Relaxed point defects in AgGePS (Pca21)

Each is one defect in a periodic cell, named by the atoms that it adds and removes. Nearby atoms may have rearranged, and its site needn't be the most stable one. Unless it was free, the lattice is the bulk crystal's, which may come from another functional.

Ge in place of one P atom (Ag40Ge41P39S40, charge -1), relaxed in r2SCAN:
160
Lattice="0 16.1274 0 6.7254 8.0637 -12.7119 -13.4507 8.0637 -6.3559" pbc="T T T"
P -2.792 15.232 -16.867
P -2.804 23.252 -16.871
P -6.155 25.167 -16.879
Ge -6.275 17.319 -16.821
S -2.976 19.063 -16.559
S -6.488 21.296 -16.605
S -3.113 27.129 -16.595
S -6.518 29.326 -16.61
Ge -7.287 15.22 -16.1
Ge -0.577 15.173 -16.098
Ge -3.961 17.134 -16.085
Ge -0.583 23.247 -16.081
Ge -7.291 23.272 -16.089
Ge -3.936 25.158 -16.082
Ag -4.083 13.36 -15.988
Ag -4.033 21.333 -15.998
Ag -0.56 18.921 -15.874
Ag -7.415 27.037 -15.948
Ag -0.674 27.028 -15.947
Ag -7.65 19.146 -15.789
P -7.306 15.175 -13.704
P -0.563 15.184 -13.711
P -3.907 17.086 -13.69
P 2.809 17.076 -13.705
P -7.281 23.257 -13.705
P -0.564 23.25 -13.698
P -3.925 25.147 -13.696
P 2.812 25.135 -13.699
S -3.606 13.231 -13.46
S -3.597 21.278 -13.452
S -0.24 10.979 -13.429
S 3.126 13.213 -13.415
S -0.228 19.05 -13.38
S 3.131 21.281 -13.446
S -6.963 27.115 -13.434
S -6.956 19.057 -13.339
Ge -9.499 15.18 -12.901
Ge -2.777 15.193 -12.912
Ge 3.958 15.183 -12.914
Ge -6.133 17.057 -12.911
Ge 0.591 17.067 -12.909
Ge -9.495 23.245 -12.914
Ge -2.784 23.245 -12.911
Ge 3.964 23.245 -12.895
Ge -6.144 25.15 -12.901
Ge 0.591 25.139 -12.91
Ag -2.686 10.909 -12.777
Ag 4.122 10.872 -12.784
Ag -6.03 13.327 -12.761
Ag 0.683 13.317 -12.773
Ag -9.415 18.933 -12.798
Ag 4.047 18.959 -12.776
Ag 0.717 21.401 -12.757
Ag -9.414 27.017 -12.815
Ag -2.672 18.957 -12.734
Ag -6.012 21.405 -12.748
P 3.914 7.085 -10.512
P 0.539 8.99 -10.527
P -9.53 15.186 -10.517
P -2.803 15.188 -10.529
P 3.942 15.192 -10.531
P -6.165 17.063 -10.524
P 0.564 17.052 -10.526
P -2.829 23.249 -10.527
P -9.528 23.255 -10.533
P -6.176 25.149 -10.516
S -9.848 10.985 -10.301
S -3.134 10.983 -10.261
S 3.464 10.979 -10.321
S 0.225 13.202 -10.264
S 3.593 19.038 -10.264
S -9.849 19.053 -10.271
S -6.511 21.281 -10.252
S 0.172 21.257 -10.27
S -6.502 13.208 -10.244
S -3.131 19.051 -10.222
Ge -3.959 9.02 -9.728
Ge 2.757 8.976 -9.743
Ge -7.314 15.181 -9.718
Ge -0.593 15.169 -9.732
Ge -10.662 17.087 -9.729
Ge -3.954 17.076 -9.726
Ge 2.779 17.069 -9.738
Ge -0.616 23.235 -9.734
Ge -7.319 23.254 -9.723
Ge -10.662 25.15 -9.738
Ag -7.434 10.882 -9.56
Ag -0.695 10.872 -9.596
Ag -10.758 13.298 -9.573
Ag -4.061 13.323 -9.615
Ag 2.663 13.344 -9.595
Ag -7.417 18.932 -9.594
Ag -0.69 18.909 -9.59
Ag -10.773 21.392 -9.576
Ag -4.078 21.381 -9.592
Ag 2.613 21.351 -9.629
P -0.571 7.117 -7.352
P -10.67 9.02 -7.369
P 2.792 8.997 -7.359
P -0.569 15.176 -7.354
P 2.802 17.064 -7.36
P -3.932 9.007 -7.346
P -7.296 15.188 -7.334
P -10.649 17.087 -7.342
P -3.926 17.069 -7.346
P -7.301 23.254 -7.341
S 3.127 5.159 -7.116
S -6.985 10.981 -7.061
S -0.247 10.973 -7.088
S -10.335 13.213 -7.065
S -3.6 13.207 -7.097
S 3.123 13.217 -7.09
S -6.967 19.046 -7.079
S -0.223 19.038 -7.089
S -10.334 21.298 -7.073
S -3.608 21.274 -7.08
Ge -2.782 7.112 -6.554
Ge 0.583 9.009 -6.555
Ge -2.784 15.174 -6.557
Ge -12.868 17.087 -6.55
Ge 0.59 17.062 -6.563
Ge -6.148 9.017 -6.549
Ge -12.882 9.053 -6.547
Ge -9.515 15.184 -6.544
Ge -6.143 17.08 -6.545
Ge -9.517 23.273 -6.539
Ag 0.703 5.258 -6.437
Ag -9.441 10.856 -6.36
Ag -2.684 10.875 -6.411
Ag -12.8 13.265 -6.419
Ag -6.034 13.313 -6.42
Ag 0.684 13.313 -6.423
Ag -2.66 18.941 -6.427
Ag -9.409 18.967 -6.397
Ag -12.775 21.431 -6.386
Ag -6.048 21.388 -6.41
P -2.776 7.116 -4.171
P -6.13 8.992 -4.168
P 0.571 9.017 -4.17
P -2.797 15.182 -4.18
P -6.166 17.078 -4.162
P 0.572 17.056 -4.191
S -6.449 5.148 -3.897
S 0.266 5.161 -3.927
S -3.104 10.977 -3.902
S -6.476 13.225 -3.907
S 0.25 13.208 -3.919
S -3.167 19.044 -3.926
Ag -0.72 2.813 -3.375
Ge -0.562 7.119 -3.379
Ge -3.92 9.005 -3.377
Ge -0.584 15.172 -3.384
Ge -3.949 17.066 -3.37
Ag -4.023 5.268 -3.206
Ag -0.666 10.89 -3.225
Ag -4.04 13.315 -3.238
P -0.548 7.117 -0.992
P -0.559 15.219 -1.018
S -0.239 2.939 -0.882
S -0.235 10.994 -0.719

One Ag vacancy (Ag39Ge40P40S40, charge -1), relaxed in r2SCAN:
159
Lattice="0 16.1274 0 6.7254 8.0637 -12.7119 -13.4507 8.0637 -6.3559" pbc="T T T"
P -2.799 15.192 -16.892
P -6.167 17.095 -16.864
P -2.816 23.231 -16.872
P -6.162 25.126 -16.87
S -3.14 19.062 -16.597
S -6.484 21.287 -16.64
S -3.119 27.098 -16.61
S -6.49 29.346 -16.616
Ge -7.304 15.19 -16.081
Ge -0.583 15.182 -16.093
Ge -3.943 17.083 -16.075
Ge -0.593 23.242 -16.088
Ge -3.95 25.133 -16.066
Ag -4.045 13.312 -15.966
Ge -7.302 23.239 -16.031
Ag -0.692 18.946 -15.948
Ag -7.4 27.007 -15.935
Ag -0.677 27.014 -15.946
Ag -7.344 18.975 -15.8
Ag -4.064 21.41 -15.827
P -7.279 15.179 -13.7
P -0.557 15.176 -13.708
P -3.917 17.084 -13.693
P 2.792 17.073 -13.706
P -7.219 23.107 -13.66
P -0.593 23.226 -13.706
P -3.93 25.14 -13.687
P 2.786 25.135 -13.706
S -0.25 10.969 -13.432
S -3.608 13.221 -13.446
S 3.127 13.216 -13.438
S -0.283 19.035 -13.429
S 3.114 21.28 -13.433
S -6.973 27.065 -13.429
S -6.817 19.116 -13.343
S -3.864 21.344 -13.332
Ge -9.495 15.196 -12.911
Ge -2.775 15.186 -12.919
Ge 3.948 15.183 -12.898
Ge -6.147 17.093 -12.916
Ge 0.572 17.079 -12.905
Ge -9.448 23.237 -12.919
Ge -2.828 23.205 -12.92
Ge 3.943 23.247 -12.907
Ge -6.159 25.075 -12.918
Ge 0.564 25.122 -12.911
Ag -2.699 10.895 -12.76
Ag 4.032 10.872 -12.756
Ag -6.054 13.281 -12.774
Ag 0.688 13.301 -12.763
Ag 4.034 18.944 -12.757
Ag -9.275 18.97 -12.842
Ag -2.774 19.094 -12.842
Ag 0.666 21.359 -12.765
Ag -9.415 27.004 -12.763
P 3.93 7.129 -10.523
P 0.57 9.014 -10.526
P -9.521 15.196 -10.528
P -2.798 15.184 -10.535
P 3.938 15.188 -10.516
P -6.165 17.088 -10.524
P 0.563 17.078 -10.519
S -6.541 21.349 -10.54
P -2.803 23.237 -10.526
P -9.524 23.269 -10.533
P -6.166 25.141 -10.531
S -9.849 10.992 -10.253
S -6.491 13.226 -10.258
S 0.25 13.218 -10.253
S -9.803 19.034 -10.294
S -3.117 19.041 -10.27
S -3.111 10.976 -10.248
S 3.667 10.977 -10.242
S 3.606 19.045 -10.248
S 0.238 21.283 -10.248
Ge -7.299 23.227 -9.76
Ge -3.949 9.005 -9.742
Ge 2.792 9.028 -9.729
Ge -7.305 15.199 -9.728
Ge -0.585 15.184 -9.731
Ge -10.654 17.095 -9.736
Ge -3.946 17.082 -9.742
Ge 2.783 17.074 -9.724
Ag -4.185 21.353 -9.712
Ge -0.59 23.254 -9.725
Ge -10.67 25.148 -9.736
Ag -7.401 10.891 -9.598
Ag -0.674 10.883 -9.583
Ag -10.773 13.327 -9.604
Ag -4.047 13.31 -9.609
Ag 2.7 13.305 -9.585
Ag -0.692 18.946 -9.58
Ag -7.305 19.087 -9.647
Ag -10.74 21.354 -9.634
Ag 2.678 21.385 -9.59
P -10.653 9.006 -7.351
P -3.931 9.017 -7.355
P -3.926 17.079 -7.353
P -7.281 23.23 -7.366
P -0.55 7.136 -7.341
P 2.824 9.043 -7.343
P -7.295 15.185 -7.347
P -0.563 15.183 -7.347
P -10.652 17.077 -7.348
P 2.81 17.056 -7.345
S -3.584 21.294 -7.17
S 3.13 5.162 -7.077
S -6.98 10.969 -7.081
S -0.243 10.996 -7.071
S -10.325 13.214 -7.092
S -3.605 13.219 -7.089
S 3.125 13.215 -7.069
S -6.969 19.048 -7.104
S -0.23 19.043 -7.073
S -10.326 21.275 -7.1
Ge -2.779 7.123 -6.573
Ge -6.148 9.001 -6.563
Ge 0.598 9.036 -6.552
Ge -2.78 15.185 -6.56
Ge -6.146 17.083 -6.565
Ge 0.592 17.072 -6.552
Ge -9.496 23.239 -6.568
Ge -12.866 9.014 -6.538
Ge -9.512 15.181 -6.546
Ge -12.866 17.069 -6.54
Ag 0.694 5.26 -6.407
Ag -9.421 10.875 -6.386
Ag -2.687 10.883 -6.406
Ag -12.763 13.317 -6.424
Ag -6.047 13.308 -6.422
Ag 0.699 13.332 -6.398
Ag -9.402 18.945 -6.404
Ag -2.689 18.974 -6.433
Ag -12.756 21.375 -6.413
Ag -6.001 21.364 -6.439
P -2.798 7.118 -4.186
P -6.162 9.012 -4.175
P 0.573 9.018 -4.168
P -2.793 15.186 -4.174
P -6.165 17.072 -4.177
P 0.561 17.077 -4.17
S -6.483 5.154 -3.92
S 0.235 5.152 -3.901
S -3.113 10.978 -3.894
S -6.484 13.214 -3.909
S 0.244 13.213 -3.891
S -3.122 19.043 -3.912
Ge -0.582 7.124 -3.381
Ge -3.944 9.01 -3.379
Ge -0.576 15.182 -3.369
Ge -3.948 17.077 -3.381
Ag -0.688 2.815 -3.223
Ag -4.046 5.252 -3.238
Ag -0.674 10.88 -3.211
Ag -4.047 13.318 -3.237
P -0.566 7.122 -0.998
P -0.565 15.185 -0.984
S -0.25 2.912 -0.72
S -0.246 10.974 -0.705
